Relaxed surfaces of Sc2FeMn3 (P63/mmc)

Miller indices refer to the conventional cell with roughly a = 4.9 Å, c = 8.0 Å. A slab's termination, or an adsorbate's site, needn't be the most stable one. Unless it was free, the lattice is the bulk crystal's, which may come from another functional.

A (0001) slab (8 Fe, 24 Mn and 16 Sc atoms, net moment 7.2 μB), relaxed in PBEsol:
48
Lattice="4.753 0 0 0 8.2324 0 0 0 31.1706" pbc="T T F"
Fe 0 0.002 7.95
Sc 0 2.821 8.01
Sc 2.376 6.75 7.954
Mn 0 6.677 9.42
Mn 1.31 0.741 9.461
Mn 3.443 0.741 9.461
Mn 2.376 2.838 9.515
Mn 1.193 4.771 9.526
Mn 3.56 4.771 9.526
Sc 0 2.748 11.011
Sc 2.376 6.854 10.984
Fe 0 0.009 11.447
Fe 2.376 4.109 11.602
Sc 2.376 1.37 12.04
Sc 0 5.496 12.046
Mn 0 1.377 13.542
Mn 1.205 7.534 13.533
Mn 3.548 7.534 13.533
Mn 1.15 3.411 13.565
Mn 3.603 3.411 13.565
Mn 2.376 5.544 13.558
Sc 2.376 1.368 15.068
Sc 0 5.491 15.079
Fe 0 0.005 15.596
Fe 2.376 4.111 15.575
Sc 0 2.748 16.103
Sc 2.376 6.857 16.092
Mn 1.227 0.706 17.605
Mn 3.526 0.706 17.605
Mn 2.376 2.739 17.629
Mn 1.172 4.815 17.637
Mn 3.581 4.815 17.637
Mn 0 6.804 17.613
Sc 0 2.747 19.13
Sc 2.376 6.853 19.125
Fe 0 0.007 19.569
Fe 2.376 4.108 19.723
Sc 2.376 1.368 20.159
Sc 0 5.494 20.186
Mn 1.184 7.577 21.645
Mn 3.569 7.577 21.645
Mn 0 1.278 21.656
Mn 1.067 3.375 21.71
Mn 3.686 3.375 21.71
Mn 2.376 5.672 21.75
Sc 2.376 1.296 23.16
Fe 2.376 4.114 23.22
Sc 0 5.599 23.216

A (10-12) slab (8 Fe, 24 Mn and 16 Sc atoms, net moment 1.2 μB), relaxed in PBEsol:
48
Lattice="4.753 0 0 0 11.5739 0 0 0 26.2431" pbc="T T F"
Sc 0 3.454 7.476
Mn 1.282 0.984 7.972
Mn 3.471 0.984 7.972
Sc 2.376 9.996 8.036
Mn 0 6.402 8.312
Fe 2.376 2.895 8.866
Fe 0 8.697 8.953
Mn 0 11.154 9.133
Sc 2.376 7.255 9.345
Mn 1.119 4.751 9.658
Mn 3.634 4.751 9.658
Sc 0 2.231 10.147
Sc 2.376 0.5 10.388
Mn 1.264 9.547 10.685
Mn 3.489 9.547 10.685
Sc 0 7.006 11.091
Mn 2.376 3.254 11.253
Fe 2.376 5.624 11.626
Fe 0 11.404 11.656
Mn 2.376 8.056 12.152
Sc 0 4.327 12.263
Mn 1.209 1.805 12.647
Mn 3.544 1.805 12.647
Sc 2.376 10.823 13.015
Sc 0 9.123 13.228
Mn 1.168 6.567 13.596
Mn 3.585 6.567 13.596
Sc 2.376 4.044 13.98
Mn 0 0.315 14.091
Fe 0 2.747 14.617
Fe 2.376 8.542 14.587
Mn 0 5.118 14.991
Sc 2.376 1.365 15.152
Mn 1.113 10.398 15.559
Mn 3.64 10.398 15.559
Sc 0 7.872 15.855
Sc 2.376 6.14 16.097
Mn 1.258 3.621 16.585
Mn 3.495 3.621 16.585
Sc 0 1.117 16.898
Mn 2.376 8.791 17.11
Fe 2.376 11.248 17.29
Fe 0 5.477 17.377
Mn 2.376 1.969 17.931
Sc 0 9.95 18.207
Mn 1.095 7.387 18.271
Mn 3.658 7.387 18.271
Sc 2.376 4.917 18.767
